Relaxed structures: P6/mmm MgB2(0001) on R-3 CaSnO3(0001)

3 cells of MgB2(0001) on 1 of CaSnO3(0001), with [01-10] along [1-210]; the film is strained by +3.6% and +3.6% in the plane and −0.5% along its normal. The learned potential PET-MAD placed the film on the substrate, for up to three pairs of terminations. DFT then relaxed up to 6 Å on each side of the interface, with the rest of the substrate held and the rest of the film rigid, and the same atoms of each slab alone.

The interface (24 B, 8 Ca, 12 Mg, 24 O and 8 Sn atoms), relaxed in r2SCAN+rVV10:
76
Lattice="5.5036 0 0 -2.7518 4.7662 0 0 0 46.08" pbc="T T F"
Ca -2.751 4.766 6.923
O 3.435 0.041 7.59
O 1.07 1.768 7.593
O 3.75 2.955 7.593
Sn 0.001 3.176 8.614
Sn 2.752 1.588 8.829
O -0.977 1.83 9.899
O 1.655 3.001 9.9
O -0.673 4.697 9.902
Ca -2.75 4.765 10.85
Ca 0 3.178 11.727
O 3.876 0.171 12.665
O 0.962 1.324 12.665
O 3.418 3.271 12.665
Sn 2.752 1.589 13.638
Sn 0 0 14.018
O 1.79 0.264 14.992
O 4.38 1.418 14.992
O 2.086 3.084 14.992
Ca 0 3.178 15.929
Ca 2.752 1.589 16.812
O 0.666 1.683 17.749
O -1.628 3.348 17.749
O 0.962 4.502 17.749
Sn 0 0 18.723
Sn 0 3.178 19.103
O -0.666 1.495 20.076
O 1.79 3.442 20.076
O -1.124 4.596 20.076
Ca 2.752 1.589 21.235
Ca 0 0.001 21.733
O 3.833 0.433 23.113
O 1.212 1.23 23.111
O 3.216 3.106 23.113
Sn -0.001 3.182 23.786
Sn 2.752 1.591 24.417
Ca 0 0.003 24.684
O 2.08 0.017 25.551
O 4.448 1.791 25.558
O 1.731 2.958 25.559
Mg -0.911 1.638 27.444
Mg 1.824 3.141 27.446
Mg -0.848 4.756 27.441
B 0.021 0.001 28.945
B 3.695 0.002 28.979
B 0.937 1.583 28.98
B 2.773 1.589 28.988
B -1.817 3.182 28.98
B 0.021 3.178 28.991
Mg 1.856 0 30.749
Mg -0.897 1.59 30.749
Mg 1.855 3.177 30.749
B 0.02 0 32.446
B 3.69 0 32.446
B 0.938 1.589 32.446
B 2.772 1.589 32.446
B -1.814 3.177 32.446
B 0.02 3.177 32.446
Mg 1.855 0 34.182
Mg -0.897 1.589 34.182
Mg 1.855 3.177 34.182
B 3.69 0.001 35.885
B 0.938 1.59 35.885
B 2.773 1.588 35.885
B -1.814 3.178 35.885
B 0.021 3.177 35.885
B -2.731 4.765 35.885
Mg 1.851 0.006 37.606
Mg -0.901 1.595 37.606
Mg 1.851 3.184 37.606
B 0.019 0.01 39.239
B 3.686 0.01 39.24
B 0.934 1.598 39.24
B 2.771 1.598 39.239
B -1.817 3.187 39.24
B 0.019 3.187 39.239

The strained slab of P6/mmm MgB2(0001) alone (24 B and 12 Mg atoms), relaxed in r2SCAN+rVV10:
36
Lattice="5.5036 0 0 -2.7518 4.7662 0 0 0 25.6" pbc="T T F"
Mg 1.86 0.001 6.826
Mg -0.892 1.589 6.826
Mg 1.86 3.178 6.826
B 0.024 0 8.436
B 3.695 0.002 8.436
B 0.944 1.591 8.436
B 2.777 1.588 8.436
B -1.808 3.18 8.436
B 0.025 3.177 8.436
Mg 1.86 0.001 10.196
Mg -0.892 1.589 10.196
Mg 1.86 3.178 10.196
B 0.025 0.001 11.9
B 3.695 0.001 11.9
B 0.943 1.589 11.9
B 2.777 1.589 11.9
B -1.809 3.178 11.9
B 0.026 3.178 11.9
Mg 1.86 0.001 13.637
Mg -0.892 1.589 13.637
Mg 1.86 3.178 13.637
B 0.026 0 15.34
B 3.695 0.002 15.34
B 0.943 1.591 15.34
B 2.778 1.589 15.34
B -1.809 3.179 15.34
B 0.026 3.177 15.34
Mg 1.856 0.007 17.061
Mg -0.896 1.596 17.061
Mg 1.856 3.185 17.061
B 0.024 0.01 18.694
B 3.691 0.01 18.695
B 0.94 1.599 18.695
B 2.776 1.599 18.694
B -1.812 3.188 18.695
B 0.024 3.188 18.694

The interface (24 B, 8 Ca, 12 Mg, 24 O and 8 Sn atoms), relaxed in r2SCAN+rVV10:
76
Lattice="5.5036 0 0 -2.7518 4.7662 0 0 0 48" pbc="T T F"
Ca -2.751 4.766 7.383
O 3.435 0.041 8.05
O 1.07 1.768 8.053
O 3.75 2.955 8.053
Sn 0.001 3.176 9.075
Sn 2.752 1.588 9.289
O -0.977 1.83 10.359
O 1.655 3.001 10.361
O -0.673 4.697 10.362
Ca -2.75 4.765 11.31
Ca 0 3.178 12.188
O 3.876 0.171 13.125
O 0.962 1.324 13.125
O 3.418 3.271 13.125
Sn 2.752 1.589 14.098
Sn 0 0 14.479
O 1.79 0.264 15.452
O 4.38 1.418 15.452
O 2.086 3.084 15.452
Ca 0 3.178 16.389
Ca 2.752 1.589 17.272
O 0.666 1.683 18.209
O -1.628 3.348 18.209
O 0.962 4.502 18.209
Sn 0 0 19.183
Sn 0 3.178 19.563
O -0.666 1.495 20.537
O 1.79 3.442 20.537
O -1.124 4.596 20.537
Ca 2.752 1.589 21.463
Ca 0.001 0 22.356
O 3.425 0.065 23.306
O 1.098 1.769 23.307
O 3.737 2.933 23.305
Sn 0.002 3.178 24.38
Sn 2.755 1.589 24.592
O -0.997 1.819 25.609
O 1.681 2.992 25.61
O -0.675 4.725 25.608
Ca 0.003 0 26.32
B 0.929 1.584 28.741
B 4.579 1.564 28.724
B -1.821 3.178 28.739
B 1.829 3.151 28.721
B -0.92 4.74 28.723
B 0.934 4.764 28.741
Mg 2.755 1.575 30.374
Mg 0.006 3.163 30.373
Mg 2.756 4.752 30.404
B 0.914 1.56 32.144
B 3.665 3.145 32.145
B 0.911 4.735 32.145
B 1.849 0.001 32.151
B -0.904 1.591 32.151
B 1.846 3.176 32.15
Mg 2.756 1.573 33.896
Mg 0.004 3.161 33.896
Mg 2.756 4.75 33.896
B 0.921 1.573 35.633
B 4.59 1.573 35.633
B 1.838 3.161 35.633
B 3.673 3.161 35.633
B -0.913 4.75 35.633
B 0.921 4.75 35.633
Mg 2.754 1.575 37.311
Mg 0.002 3.163 37.311
Mg 2.754 4.752 37.311
B 0.921 1.574 39.048
B 3.672 3.163 39.048
B 0.921 4.752 39.048
B 4.589 1.574 39.053
B 1.837 3.163 39.053
B -0.914 4.752 39.053
Mg 2.754 1.574 40.627
Mg 0.002 3.163 40.627
Mg 2.754 4.752 40.627

The strained slab of P6/mmm MgB2(0001) alone (24 B and 12 Mg atoms), relaxed in r2SCAN+rVV10:
36
Lattice="5.5036 0 0 -2.7518 4.7662 0 0 0 25.6" pbc="T T F"
B 3.388 0.484 6.722
B 2.146 2.658 6.722
B -0.869 1.579 6.788
B 0.899 1.564 6.789
B -1.792 3.192 6.797
B -0.93 4.717 6.797
Mg 0.015 3.16 8.552
Mg -2.738 4.746 8.551
Mg 2.765 1.57 8.807
B 0.905 1.546 10.349
B -0.879 1.592 10.349
B 1.852 3.19 10.34
B 0.928 4.715 10.34
B -1.819 3.153 10.352
B -0.905 4.753 10.352
Mg 2.765 1.569 12.103
Mg 0.013 3.157 12.103
Mg -2.738 4.746 12.103
B -0.904 1.569 13.839
B 0.931 1.569 13.839
B -1.821 3.157 13.839
B 1.848 3.157 13.839
B -0.904 4.746 13.839
B 0.931 4.746 13.839
Mg 2.763 1.571 15.518
Mg 0.011 3.16 15.518
Mg -2.741 4.748 15.518
B -0.905 1.571 17.259
B 0.93 1.57 17.255
B -1.822 3.159 17.255
B 1.847 3.159 17.259
B -0.905 4.748 17.259
B 0.93 4.748 17.255
Mg 2.764 1.57 18.833
Mg 0.012 3.159 18.833
Mg -2.74 4.748 18.833
